Relaxed structures from a DFT study of Ir on Al's site in InAl7N8 (Cm)

They can include metastable forms and reference structures, such as a clean host or a free molecule. Learned potentials proposed many of the starting structures, and made any amorphous part.

A periodic cell (Al27In4IrN32, charge +1, net moment 1 μB), relaxed in HSE06:
64
Lattice="-5.0701 6.3149 5.4776 5.0701 6.3149 -5.4776 -5.1002 6.3149 -5.4806" pbc="T T T"
Al -0.037 11.04 -8.198
N -0.732 9.472 -7.426
Al -2.615 9.477 -7.336
Al -2.525 12.631 -7.296
N -0.604 12.631 -7.287
Al -2.64 15.793 -7.306
In 0.003 9.469 -5.487
N 2.107 9.464 -5.47
N -3.221 9.559 -5.45
In -5.093 12.635 -5.481
N -2.99 12.638 -5.469
N -3.175 15.776 -5.452
N 1.917 6.317 -5.446
Al -0.042 12.629 -5.435
Al -5.122 15.784 -5.432
N -0.674 7.728 -4.49
Ir -2.643 7.896 -4.522
Al 2.548 7.886 -4.524
N -5.71 7.986 -4.472
N -5.772 10.956 -4.469
Al -2.536 11.101 -4.487
N -0.665 11.145 -4.469
Al -2.548 14.209 -4.521
N -5.756 14.316 -4.467
N -5.75 17.262 -4.462
N -3.187 4.733 -2.717
Al -0.019 4.756 -2.722
N 1.895 4.761 -2.701
Al -5.155 7.92 -2.693
Al -0.024 7.877 -2.699
N 1.888 7.874 -2.722
Al -5.103 11.028 -2.733
N -3.188 11.051 -2.701
Al -0.018 11.073 -2.725
Al -5.097 14.23 -2.73
N -3.185 14.237 -2.714
N -3.229 7.977 -2.591
N -0.727 6.318 -1.955
N -5.826 9.485 -1.953
N -0.719 12.633 -1.957
Al -7.555 12.615 -1.901
Al -2.508 3.16 -1.831
N -0.589 3.162 -1.817
Al -2.606 6.302 -1.792
Al -2.482 9.534 -1.781
N -0.574 9.478 -1.813
N -5.65 12.626 -1.841
Al -2.61 12.648 -1.822
N -8.01 12.528 -0.079
Al -0.093 3.179 0.03
N -3.163 6.32 0.037
In -5.064 9.451 -0.014
N -2.963 9.489 0.033
Al -5.094 12.57 -0.005
In 0.018 12.601 -0.022
Al -2.546 4.736 0.952
N -5.74 7.783 1.013
Al -2.532 7.903 0.956
Al -7.589 10.993 0.965
N -5.722 11.133 1.009
Al -2.533 11.059 0.97
N -3.181 4.748 2.748
Al -5.092 7.878 2.755
N -3.172 7.877 2.77

A periodic cell (Al27In4IrN32, net moment 2 μB), relaxed in HSE06:
64
Lattice="-5.0701 6.3149 5.4776 5.0701 6.3149 -5.4776 -5.1002 6.3149 -5.4806" pbc="T T T"
Al -0.036 11.039 -8.196
N -0.737 9.473 -7.429
Al -2.633 9.492 -7.329
Al -2.524 12.632 -7.297
N -0.607 12.626 -7.286
Al -2.637 15.794 -7.3
N 1.928 6.317 -5.457
In -0.024 9.443 -5.476
N 2.094 9.462 -5.473
N -3.265 9.639 -5.542
In -5.087 12.626 -5.468
N -2.985 12.657 -5.468
Al -0.04 12.62 -5.436
Al -5.118 15.788 -5.431
N -3.173 15.778 -5.447
N -0.613 7.708 -4.451
Ir -2.623 7.897 -4.503
Al 2.549 7.889 -4.524
N -5.713 7.999 -4.466
N -5.784 10.952 -4.462
Al -2.556 11.081 -4.523
N -0.676 11.139 -4.472
Al -2.547 14.215 -4.523
N -5.757 14.317 -4.468
N -5.742 17.27 -4.467
N -3.19 4.729 -2.714
Al -0.018 4.754 -2.723
N 1.896 4.776 -2.728
Al -5.126 7.919 -2.688
Al -0.014 7.863 -2.689
N 1.901 7.878 -2.714
Al -5.106 11.026 -2.731
N -3.189 11.043 -2.711
Al -0.024 11.068 -2.727
Al -5.104 14.231 -2.727
N -3.191 14.234 -2.717
N -3.225 7.949 -2.512
N -0.719 12.631 -1.958
N -0.717 6.305 -1.935
N -5.823 9.485 -1.948
Al -7.567 12.62 -1.895
Al -2.517 3.16 -1.831
N -0.607 3.156 -1.83
Al -2.603 6.309 -1.796
Al -2.486 9.512 -1.785
N -0.571 9.474 -1.807
N -5.651 12.627 -1.838
Al -2.609 12.641 -1.831
N -8.018 12.505 -0.104
Al -0.066 3.19 0.017
N -3.164 6.307 0.048
In -5.058 9.453 -0.012
N -2.958 9.495 0.039
In -10.133 12.622 -0.022
Al -5.092 12.576 0.011
Al -2.554 4.728 0.952
N -5.738 7.78 1.008
Al -2.535 7.9 0.953
Al -7.595 11.021 0.96
N -5.724 11.129 1.009
Al -2.523 11.068 0.962
N -3.187 4.742 2.746
Al -5.095 7.878 2.752
N -3.177 7.883 2.759

A periodic cell (Al27In4IrN32, charge -1, net moment 3 μB), relaxed in HSE06:
64
Lattice="-5.0701 6.3149 5.4776 5.0701 6.3149 -5.4776 -5.1002 6.3149 -5.4806" pbc="T T T"
Al -0.038 11.036 -8.201
N -0.742 9.472 -7.442
Al -2.641 9.495 -7.335
Al -2.524 12.625 -7.29
N -0.618 12.61 -7.283
Al -2.632 15.792 -7.289
N -3.298 9.694 -5.583
In -5.057 6.339 -5.474
In -0.03 9.465 -5.484
N 2.096 9.476 -5.481
In -5.086 12.619 -5.474
N -2.986 12.657 -5.459
Al -0.038 12.624 -5.439
Al -5.119 15.79 -5.432
N -3.174 15.768 -5.437
N -0.423 7.723 -4.463
Al 2.495 7.887 -4.522
N -5.783 8.006 -4.463
Ir -2.532 8.044 -4.521
N -5.787 10.955 -4.458
Al -2.556 11.067 -4.525
N -0.673 11.158 -4.466
Al -2.548 14.212 -4.52
N -5.755 14.311 -4.468
N -5.741 17.269 -4.468
N -3.193 4.717 -2.71
Al -0.024 4.756 -2.732
N 1.891 4.778 -2.744
Al -5.135 7.909 -2.706
Al 0.005 7.866 -2.7
N 1.921 7.873 -2.681
Al -5.11 11.026 -2.729
N -3.193 11.036 -2.712
Al -0.024 11.066 -2.718
Al -5.109 14.223 -2.723
N -3.193 14.224 -2.714
N -3.275 7.907 -2.491
N -0.714 12.631 -1.953
N -0.722 6.308 -1.94
N -5.822 9.485 -1.947
Al -2.519 3.157 -1.829
N -0.613 3.154 -1.839
Al -2.617 6.307 -1.801
Al -2.498 9.467 -1.819
N -0.572 9.468 -1.804
Al -7.584 12.617 -1.846
N -5.66 12.623 -1.833
Al -2.598 12.626 -1.83
N -8.055 12.488 -0.076
Al -0.08 3.177 0.023
In -5.05 9.457 -0.017
N -2.951 9.483 0.029
Al -5.074 12.582 0.012
N -3.123 12.605 0.006
N -3.162 6.3 0.056
Al -2.514 11.059 0.949
Al -2.555 4.725 0.959
N -5.736 7.784 1.007
Al -2.534 7.893 0.954
Al -7.61 11.033 0.955
N -5.73 11.13 1.002
N -3.188 4.736 2.751
Al -5.095 7.874 2.753
N -3.179 7.879 2.76

A periodic cell (Al27In4IrN32, charge -2), relaxed in HSE06:
64
Lattice="-5.0701 6.3149 5.4776 5.0701 6.3149 -5.4776 -5.1002 6.3149 -5.4806" pbc="T T T"
Al -0.022 11.055 -8.208
N -0.681 9.493 -7.482
Al -2.592 9.421 -7.273
Al -2.536 12.61 -7.281
N -0.632 12.608 -7.273
Al -2.651 15.795 -7.274
N -3.405 9.852 -5.588
In -0.092 9.411 -5.47
In -5.085 12.591 -5.453
N 1.926 6.296 -5.444
In -4.977 6.381 -5.437
N 2.058 9.463 -5.449
Al -0.033 12.617 -5.436
N -2.984 12.672 -5.442
Al -5.129 15.795 -5.428
N -3.18 15.772 -5.419
Ir -2.531 8.178 -5.05
Al 2.481 7.879 -4.495
Al -2.553 11.096 -4.478
Al -2.545 14.22 -4.507
N -5.747 14.304 -4.47
N -5.72 17.299 -4.482
N -0.576 7.656 -4.445
N -5.815 7.996 -4.422
N -5.837 10.959 -4.42
N -0.665 11.156 -4.445
N -3.181 4.718 -2.693
Al 0.005 4.724 -2.7
N 1.916 4.754 -2.727
Al -0.059 7.838 -2.698
Al -5.101 7.913 -2.68
N 1.869 7.869 -2.674
Al -5.121 11.023 -2.71
N -3.197 11.051 -2.681
Al -0.024 11.069 -2.692
Al -5.091 14.226 -2.724
N -3.178 14.22 -2.698
N -3.3 7.912 -2.395
N -0.721 6.272 -1.913
N -5.843 9.484 -1.93
N -0.7 12.634 -1.906
N -0.633 3.139 -1.806
Al -2.538 3.159 -1.798
Al -2.625 6.328 -1.797
Al -2.514 9.448 -1.822
N -0.582 9.462 -1.803
N -5.638 12.624 -1.832
Al -2.594 12.63 -1.792
Al -7.558 12.682 -1.81
In -5.015 9.426 -0.022
N -2.921 9.503 0.043
N -7.959 12.472 -0.022
Al -5.101 12.558 0.033
Al -0.135 3.18 0.071
N -3.165 6.279 0.069
Al -2.531 7.888 0.936
Al -2.598 4.724 0.996
N -5.74 7.775 1.016
Al -7.57 11.01 0.997
N -5.696 11.08 1.03
Al -2.501 11.066 0.973
N -3.195 7.873 2.702
N -3.196 4.756 2.798
Al -5.095 7.873 2.764

A periodic cell (Al27In4IrN32, charge -3, net moment 1 μB), relaxed in HSE06:
64
Lattice="-5.0701 6.3149 5.4776 5.0701 6.3149 -5.4776 -5.1002 6.3149 -5.4806" pbc="T T T"
Al -0.014 11.042 -8.197
N -0.724 9.48 -7.479
Al -2.621 9.501 -7.359
Al -2.499 12.617 -7.252
N -0.597 12.602 -7.265
Al -2.594 15.809 -7.246
N -3.344 10.02 -5.736
N 1.975 9.528 -5.49
In -5.052 12.567 -5.455
In -5.06 6.437 -5.42
Al -5.164 9.438 -5.402
In -0.282 9.388 -5.432
N -2.96 12.714 -5.414
Al -5.1 15.798 -5.431
N -3.157 15.799 -5.402
Ir -2.924 8.288 -4.804
Al 2.18 7.876 -4.495
Al -2.528 11.111 -4.498
N -5.721 14.298 -4.477
Al -2.527 14.251 -4.497
N -5.699 17.281 -4.476
N 0.117 7.691 -4.415
N -6.021 8 -4.416
N -5.814 10.938 -4.431
N -0.648 11.192 -4.434
N 1.913 4.798 -2.799
N -3.179 4.718 -2.695
Al -0.001 4.746 -2.714
Al -5.151 7.917 -2.748
Al -5.108 11.038 -2.721
N -3.193 11.057 -2.711
Al 0.007 11.073 -2.695
Al -5.089 14.225 -2.72
N -3.177 14.227 -2.698
Al 0.055 7.854 -2.636
N -3.276 7.865 -2.54
N 1.952 7.885 -2.516
N -0.712 6.297 -1.918
Al -2.508 9.431 -1.9
N -5.786 9.499 -1.919
N -0.675 12.639 -1.935
N -0.627 3.147 -1.823
Al -2.542 3.165 -1.773
Al -2.613 6.313 -1.81
N -0.572 9.47 -1.807
N -5.659 12.639 -1.817
Al -2.562 12.62 -1.833
Al -7.586 12.671 -1.778
N -3.089 12.504 -0.061
Al -5.081 6.313 0.045
In -5.001 9.461 -0.001
N -2.906 9.457 -0.007
N -8.035 12.499 -0.008
Al -5.03 12.555 0.02
N -3.144 6.303 0.056
Al -2.502 7.879 0.933
Al -2.468 11.047 0.912
Al -2.587 4.702 0.965
N -5.715 7.797 1.016
Al -7.601 11.053 0.988
N -5.721 11.123 1.018
N -3.17 7.89 2.717
N -3.166 4.756 2.793
Al -5.081 7.888 2.768

A periodic cell (Al27In4IrN32, charge +4, net moment 2 μB), relaxed in HSE06:
64
Lattice="-5.0701 6.3149 5.4776 5.0701 6.3149 -5.4776 -5.1002 6.3149 -5.4806" pbc="T T T"
Al -0.036 11.037 -8.196
Al -2.586 9.471 -7.429
N -0.726 9.461 -7.423
Al -2.525 12.62 -7.299
N -0.593 12.626 -7.29
Al -2.623 15.798 -7.298
In 0.053 9.535 -5.524
N 2.129 9.46 -5.459
In -5.086 12.637 -5.474
N -2.985 12.627 -5.48
N -3.17 15.796 -5.455
N 1.912 6.322 -5.446
N -2.974 6.351 -5.443
N -3.148 9.449 -5.434
Al -0.034 12.647 -5.439
Al -5.115 15.775 -5.421
N -0.796 7.782 -4.466
Ir -2.651 7.915 -4.519
Al 2.535 7.885 -4.511
N -5.717 7.98 -4.475
N -5.752 10.95 -4.471
N -0.647 11.145 -4.462
Al -2.498 11.164 -4.457
Al -2.546 14.208 -4.525
N -5.756 14.311 -4.467
N -5.755 17.243 -4.453
N -3.192 4.706 -2.702
Al -0.014 4.762 -2.721
N 1.894 4.755 -2.709
Al -5.237 7.898 -2.7
N -3.17 7.907 -2.742
N 1.89 7.879 -2.718
Al -5.104 11.022 -2.731
N -3.187 11.043 -2.71
Al 0.006 11.075 -2.719
Al -5.09 14.225 -2.739
N -3.188 14.227 -2.722
Al 0.007 7.896 -2.618
N -0.721 6.327 -1.961
N -5.799 9.474 -1.954
N -0.715 12.631 -1.975
Al -7.551 12.641 -1.944
Al -2.505 3.129 -1.835
N -0.58 3.165 -1.823
Al -2.572 6.205 -1.755
N -0.573 9.489 -1.806
Al -2.45 9.595 -1.756
N -5.668 12.63 -1.82
Al -2.615 12.657 -1.835
Al -0.192 3.167 0.016
N -3.157 6.314 0.032
In -5.084 9.462 -0.003
N -2.98 9.476 0.012
Al -5.065 12.553 -0.031
In -0.116 12.583 -0.028
Al -2.526 7.894 0.937
Al -2.532 4.743 0.97
N -5.743 7.789 1.01
Al -7.6 10.948 1.017
Al -2.546 11.046 0.966
N -5.75 11.179 1.005
Al -5.092 7.882 2.744
N -3.162 4.762 2.779
N -3.175 7.878 2.758

A periodic cell (Al27In4IrN32, charge -4), relaxed in HSE06:
64
Lattice="-5.0701 6.3149 5.4776 5.0701 6.3149 -5.4776 -5.1002 6.3149 -5.4806" pbc="T T T"
Al -0.015 11.038 -8.216
N -0.713 9.481 -7.517
Al -2.639 9.4 -7.286
Al -2.503 12.601 -7.26
N -0.605 12.589 -7.276
Al -2.603 15.829 -7.253
N -3.367 10.04 -5.661
In -0.325 9.359 -5.453
N 1.966 9.516 -5.506
In -5.05 12.539 -5.468
Al -0.005 12.614 -5.451
In -5.043 6.45 -5.447
Al -5.125 9.419 -5.426
N -2.962 12.72 -5.429
Al -5.099 15.801 -5.443
N -3.163 15.77 -5.408
Ir -2.81 8.056 -5.198
Al 2.184 7.882 -4.501
Al -2.534 11.128 -4.507
N -0.654 11.181 -4.45
Al -2.528 14.24 -4.515
N -5.714 14.289 -4.508
N -5.695 17.291 -4.495
N 0.125 7.68 -4.411
N -5.994 8.013 -4.41
N -5.825 10.92 -4.446
N 1.92 4.777 -2.781
N -3.176 4.714 -2.706
Al 0.016 4.737 -2.717
Al -5.159 7.919 -2.729
Al -5.117 11.034 -2.739
N -3.191 11.043 -2.724
Al 0.017 11.073 -2.714
Al -5.084 14.227 -2.743
N -3.17 14.22 -2.715
Al 0.062 7.85 -2.638
N -3.324 7.907 -2.466
N 1.96 7.884 -2.524
N -0.687 12.631 -1.957
N -0.716 6.293 -1.932
Al -2.51 9.437 -1.887
N -5.801 9.512 -1.917
N -0.626 3.138 -1.841
Al -2.542 3.16 -1.781
Al -2.625 6.334 -1.842
N -0.571 9.47 -1.821
N -5.637 12.636 -1.849
Al -2.567 12.612 -1.838
Al -7.58 12.752 -1.789
N -8.026 12.348 -0.063
N -3.09 12.505 -0.062
N -3.141 6.284 0.022
In -4.98 9.446 -0.015
N -2.888 9.483 -0.014
Al -5.052 12.556 0.01
Al -2.594 4.692 0.947
Al -2.495 7.876 0.874
Al -2.465 11.05 0.93
N -5.724 7.786 0.988
Al -7.583 10.995 0.994
N -5.703 11.102 1.016
N -3.196 7.884 2.585
Al -5.075 7.876 2.741
N -3.168 4.759 2.762

A periodic cell (Al27In4IrN32, charge -2, net moment 2 μB), relaxed in HSE06:
64
Lattice="-5.0701 6.3149 5.4776 5.0701 6.3149 -5.4776 -5.1002 6.3149 -5.4806" pbc="T T T"
Al -0.029 11.039 -8.196
N -0.722 9.479 -7.45
Al -2.623 9.487 -7.342
Al 2.525 9.463 -7.278
Al -2.52 12.619 -7.278
N -0.613 12.611 -7.275
Al -2.629 15.788 -7.271
N -3.394 9.867 -5.662
N 2.048 9.47 -5.46
Al -0.041 6.262 -5.429
In -5.006 6.373 -5.438
In -0.12 9.418 -5.439
In -5.064 12.588 -5.443
Al -0.026 12.626 -5.434
N -2.966 12.669 -5.439
Al -5.12 15.79 -5.424
N -3.172 15.759 -5.42
Ir -2.626 8.284 -4.738
Al 2.448 7.879 -4.5
Al -2.531 11.07 -4.49
Al -2.539 14.215 -4.503
N -5.746 14.301 -4.462
N -5.731 17.279 -4.468
N -0.474 7.678 -4.405
N -5.844 7.995 -4.435
N -5.821 10.949 -4.427
N -0.645 11.182 -4.442
N 1.905 4.775 -2.759
N -3.19 4.705 -2.694
Al -0.011 4.733 -2.708
Al -0.014 7.844 -2.675
Al -5.1 7.907 -2.714
N 1.905 7.869 -2.652
Al -5.118 11.027 -2.71
N -3.202 11.054 -2.689
Al -0.016 11.068 -2.693
Al -5.106 14.22 -2.712
N -3.192 14.216 -2.7
N -3.249 7.869 -2.511
N -0.708 6.276 -1.902
Al -2.498 9.437 -1.873
N -5.813 9.474 -1.934
N -0.707 12.632 -1.916
N -0.639 3.137 -1.823
Al -2.605 6.301 -1.802
N -0.57 9.464 -1.795
Al -7.582 12.635 -1.8
N -5.662 12.625 -1.816
Al -2.599 12.627 -1.801
Al -0.123 3.167 0.048
In -5.025 9.446 -0.011
N -2.927 9.476 0.01
N -8.019 12.463 -0.035
N -3.146 12.6 0.019
N -3.157 6.294 0.06
Al -2.525 7.885 0.946
Al -2.505 11.059 0.939
Al -2.587 4.718 0.979
N -5.728 7.784 1.019
Al -7.6 11.02 0.979
N -5.722 11.096 1.027
N -3.182 7.877 2.746
N -3.185 4.741 2.782
Al -5.098 7.87 2.769

A periodic cell (Al27In4IrN32, charge -1, net moment 1 μB), relaxed in HSE06:
64
Lattice="-5.0701 6.3149 5.4776 5.0701 6.3149 -5.4776 -5.1002 6.3149 -5.4806" pbc="T T T"
Al -0.03 11.038 -8.2
N -0.725 9.477 -7.44
Al -2.624 9.496 -7.346
Al -2.521 12.631 -7.299
N -0.609 12.62 -7.288
Al -2.634 15.787 -7.292
N -3.358 9.802 -5.599
In -5.002 6.347 -5.452
N 1.924 6.299 -5.459
In -0.057 9.419 -5.455
N 2.076 9.468 -5.462
In -5.077 12.606 -5.461
N -2.975 12.675 -5.463
Al -0.033 12.621 -5.442
Al -5.122 15.787 -5.436
N -3.172 15.772 -5.438
Ir -2.584 8.16 -4.818
Al 2.5 7.879 -4.514
N -5.796 7.994 -4.455
Al -2.545 11.11 -4.496
N -0.66 11.154 -4.458
Al -2.542 14.221 -4.514
N -5.748 14.308 -4.466
N -5.731 17.275 -4.475
N -0.576 7.667 -4.444
N -5.816 10.961 -4.438
N 1.908 4.777 -2.752
N -3.187 4.709 -2.702
Al -0.007 4.738 -2.716
Al -0.036 7.842 -2.697
Al -5.093 7.91 -2.72
N 1.886 7.873 -2.695
Al -5.113 11.025 -2.721
N -3.193 11.05 -2.702
Al -0.021 11.065 -2.705
Al -5.102 14.223 -2.719
N -3.187 14.223 -2.706
N -3.228 7.9 -2.568
N -0.714 6.281 -1.923
N -5.816 9.471 -1.949
N -0.702 12.628 -1.921
N -0.618 3.145 -1.821
Al -2.528 3.154 -1.814
Al -2.608 6.314 -1.824
Al -2.5 9.453 -1.85
N -0.575 9.462 -1.812
Al -7.566 12.633 -1.826
N -5.651 12.622 -1.827
Al -2.597 12.632 -1.81
Al -0.128 3.185 0.044
N -3.162 6.304 0.043
In -5.036 9.433 -0.021
N -2.937 9.479 0.011
N -7.974 12.493 -0.018
Al -5.099 12.559 0.029
Al -2.528 7.889 0.944
Al -2.51 11.06 0.94
Al -2.58 4.734 0.971
N -5.733 7.774 1.018
Al -7.582 11.007 0.984
N -5.708 11.091 1.019
N -3.187 4.75 2.777
Al -5.093 7.869 2.765
N -3.176 7.879 2.751

A periodic cell (Al27In4IrN32, charge +4, net moment 2 μB), relaxed in DD-RSH-CAM:
64
Lattice="-5.0701 6.3149 5.4776 5.0701 6.3149 -5.4776 -5.1002 6.3149 -5.4806" pbc="T T T"
Al -0.036 11.038 -8.198
Al -2.583 9.468 -7.433
N -0.725 9.462 -7.429
Al -2.526 12.619 -7.297
N -0.594 12.627 -7.29
Al -2.621 15.8 -7.297
In 0.05 9.545 -5.529
N 2.126 9.459 -5.458
In -5.087 12.634 -5.471
N -2.984 12.625 -5.478
N -3.168 15.796 -5.453
N 1.911 6.321 -5.446
N -2.972 6.36 -5.438
N -3.143 9.44 -5.431
Al -0.033 12.65 -5.438
Al -5.115 15.776 -5.418
N -0.791 7.781 -4.464
Ir -2.636 7.912 -4.521
Al 2.527 7.887 -4.509
N -5.728 7.982 -4.472
N -5.753 10.946 -4.47
Al -2.494 11.166 -4.454
N -0.646 11.151 -4.459
Al -2.543 14.205 -4.525
N -5.754 14.313 -4.467
N -5.756 17.241 -4.452
N -3.169 7.904 -2.753
N -3.191 4.704 -2.701
Al -0.014 4.763 -2.721
N 1.894 4.752 -2.709
Al -5.243 7.899 -2.703
N 1.887 7.881 -2.714
Al -5.104 11.018 -2.733
N -3.187 11.044 -2.709
Al 0.006 11.079 -2.719
Al -5.09 14.226 -2.74
N -3.188 14.227 -2.723
Al 0.006 7.898 -2.61
N -0.72 6.327 -1.961
N -5.8 9.473 -1.956
N -0.715 12.632 -1.977
Al -7.551 12.643 -1.95
Al -2.505 3.127 -1.833
N -0.582 3.165 -1.822
Al -2.569 6.201 -1.756
N -0.573 9.492 -1.805
Al -2.449 9.599 -1.756
N -5.67 12.629 -1.821
Al -2.615 12.658 -1.837
Al -0.197 3.164 0.019
N -3.154 6.313 0.03
In -5.086 9.462 -0.003
N -2.979 9.476 0.009
Al -5.066 12.549 -0.033
In -0.132 12.588 -0.026
Al -2.523 7.896 0.932
Al -2.531 4.74 0.97
N -5.742 7.788 1.012
Al -7.598 10.945 1.021
Al -2.546 11.043 0.966
N -5.751 11.181 1.006
Al -5.092 7.882 2.743
N -3.162 4.764 2.779
N -3.174 7.877 2.753

A periodic cell (Al27In4IrN32, charge +3, net moment 1 μB), relaxed in DD-RSH-CAM:
64
Lattice="-5.0701 6.3149 5.4776 5.0701 6.3149 -5.4776 -5.1002 6.3149 -5.4806" pbc="T T T"
Al -0.033 11.048 -8.191
Al -2.588 9.486 -7.408
N -0.726 9.478 -7.426
Al -2.52 12.635 -7.292
N -0.596 12.637 -7.285
Al -2.621 15.802 -7.294
In 0.036 9.525 -5.51
N 2.122 9.474 -5.453
In -5.084 12.644 -5.465
N -2.98 12.639 -5.468
N -2.962 6.323 -5.437
N 1.916 6.332 -5.439
N -3.163 9.495 -5.424
Al -5.113 15.788 -5.419
N -3.163 15.804 -5.444
N -0.747 7.795 -4.455
Ir -2.645 7.922 -4.549
Al 2.536 7.902 -4.504
N -5.723 7.997 -4.467
N -5.753 10.957 -4.461
Al -2.493 11.161 -4.457
N -0.64 11.164 -4.456
Al -2.54 14.216 -4.516
N -5.752 14.325 -4.459
N -5.751 17.256 -4.451
N -3.186 4.72 -2.694
Al -0.014 4.771 -2.712
N 1.897 4.766 -2.704
Al -5.193 7.911 -2.7
N -3.196 7.935 -2.721
N 1.885 7.887 -2.711
Al -5.102 11.028 -2.724
N -3.181 11.052 -2.7
Al 0.003 11.083 -2.715
Al -5.092 14.239 -2.73
N -3.185 14.236 -2.711
Al -0.013 7.889 -2.642
N -5.802 9.48 -1.951
N -0.711 12.641 -1.967
N -0.716 6.325 -1.943
Al -7.558 12.646 -1.923
Al -2.503 3.146 -1.821
N -0.582 3.171 -1.816
Al -2.573 6.248 -1.769
N -0.569 9.493 -1.802
Al -2.454 9.568 -1.769
N -5.669 12.638 -1.813
Al -2.61 12.66 -1.826
Al -0.161 3.178 0.027
Al -5.102 6.339 0.045
N -3.152 6.329 0.032
In -5.079 9.475 0
N -2.972 9.485 0.015
Al -5.074 12.586 -0.008
In -0.098 12.604 -0.017
Al -2.522 7.908 0.943
Al -2.531 4.751 0.969
N -5.737 7.798 1.017
Al -7.588 10.972 1.022
Al -2.54 11.055 0.967
N -5.736 11.184 1.016
Al -5.09 7.89 2.75
N -3.162 4.769 2.781
N -3.17 7.889 2.767

A periodic cell (Al27In4IrN32, charge +2), relaxed in DD-RSH-CAM:
64
Lattice="-5.0701 6.3149 5.4776 5.0701 6.3149 -5.4776 -5.1002 6.3149 -5.4806" pbc="T T T"
Al -0.034 11.044 -8.195
Al -2.591 9.488 -7.383
N -0.722 9.477 -7.425
Al -2.521 12.637 -7.294
N -0.599 12.636 -7.284
Al -2.624 15.802 -7.296
N -2.978 6.31 -5.47
N -3.191 9.524 -5.458
In 0.027 9.504 -5.494
N 2.123 9.477 -5.457
In -5.088 12.645 -5.47
N -2.983 12.646 -5.468
N 1.912 6.33 -5.438
Al -0.034 12.646 -5.43
Al -5.117 15.792 -5.42
N -3.165 15.806 -5.446
N -0.708 7.78 -4.47
Al 2.546 7.9 -4.513
N -5.713 7.997 -4.467
Ir -2.655 7.957 -4.515
N -5.757 10.959 -4.461
Al -2.506 11.145 -4.475
N -0.648 11.161 -4.459
Al -2.541 14.222 -4.515
N -5.752 14.325 -4.461
N -5.759 17.259 -4.453
N -3.185 4.726 -2.702
Al -0.015 4.764 -2.718
N 1.898 4.767 -2.703
Al -5.178 7.911 -2.697
N -3.196 7.925 -2.671
Al -0.014 7.889 -2.675
N 1.892 7.887 -2.714
Al -5.101 11.033 -2.724
N -3.181 11.047 -2.704
Al -0.006 11.086 -2.715
Al -5.093 14.236 -2.727
N -3.186 14.238 -2.711
N -5.804 9.481 -1.951
N -0.72 12.641 -1.961
N -0.713 6.324 -1.949
Al -7.555 12.644 -1.883
Al -2.505 3.154 -1.824
N -0.587 3.169 -1.816
Al -2.578 6.261 -1.775
N -0.57 9.489 -1.806
Al -2.462 9.553 -1.771
N -5.658 12.635 -1.819
Al -2.612 12.656 -1.82
Al -0.129 3.181 0.026
N -3.152 6.326 0.037
In -5.077 9.471 0.001
N -2.97 9.482 0.018
Al -5.098 12.593 0.011
In -0.04 12.603 -0.017
Al -2.532 4.749 0.972
N -5.737 7.793 1.017
Al -2.524 7.907 0.953
Al -7.589 11.009 0.996
Al -2.539 11.059 0.965
N -5.73 11.164 1.017
N -3.167 4.77 2.781
Al -5.091 7.886 2.755
N -3.168 7.888 2.771

A periodic cell (Al27In4IrN32, charge +1, net moment 1 μB), relaxed in DD-RSH-CAM:
64
Lattice="-5.0701 6.3149 5.4776 5.0701 6.3149 -5.4776 -5.1002 6.3149 -5.4806" pbc="T T T"
Al -0.037 11.04 -8.199
N -0.731 9.473 -7.431
Al -2.613 9.475 -7.34
Al -2.525 12.63 -7.295
N -0.604 12.632 -7.287
Al -2.638 15.793 -7.307
In 0.003 9.475 -5.49
N 2.11 9.464 -5.471
In -5.096 12.634 -5.48
N -2.99 12.635 -5.469
N -3.173 15.775 -5.452
N 1.919 6.318 -5.446
N -3.212 9.548 -5.45
Al -0.042 12.631 -5.433
Al -5.123 15.784 -5.43
N -0.669 7.736 -4.487
Ir -2.635 7.889 -4.517
Al 2.55 7.889 -4.523
N -5.71 7.987 -4.469
N -5.769 10.951 -4.468
Al -2.535 11.099 -4.488
N -0.666 11.148 -4.468
Al -2.547 14.205 -4.522
N -5.756 14.317 -4.466
N -5.752 17.259 -4.461
N -3.186 4.734 -2.718
Al -0.021 4.757 -2.724
N 1.894 4.76 -2.7
Al -5.153 7.922 -2.692
Al -0.023 7.877 -2.697
N 1.888 7.874 -2.721
Al -5.104 11.027 -2.733
N -3.188 11.051 -2.701
Al -0.018 11.074 -2.727
Al -5.098 14.231 -2.731
N -3.186 14.237 -2.715
N -3.227 7.977 -2.587
N -0.727 6.319 -1.956
N -5.825 9.485 -1.954
N -0.72 12.633 -1.961
Al -7.559 12.614 -1.901
Al -2.507 3.159 -1.831
N -0.588 3.162 -1.817
Al -2.605 6.301 -1.79
Al -2.483 9.534 -1.778
N -0.576 9.479 -1.812
N -5.653 12.626 -1.841
Al -2.61 12.648 -1.824
N -8.019 12.529 -0.084
Al -0.09 3.176 0.032
N -3.161 6.318 0.039
In -5.068 9.455 -0.012
N -2.965 9.489 0.034
Al -5.095 12.576 -0.002
In 0.008 12.601 -0.023
Al -2.542 4.733 0.952
N -5.74 7.782 1.013
Al -2.53 7.904 0.955
Al -7.591 10.997 0.961
N -5.725 11.14 1.01
Al -2.532 11.057 0.971
N -3.181 4.746 2.746
Al -5.093 7.877 2.753
N -3.172 7.877 2.768
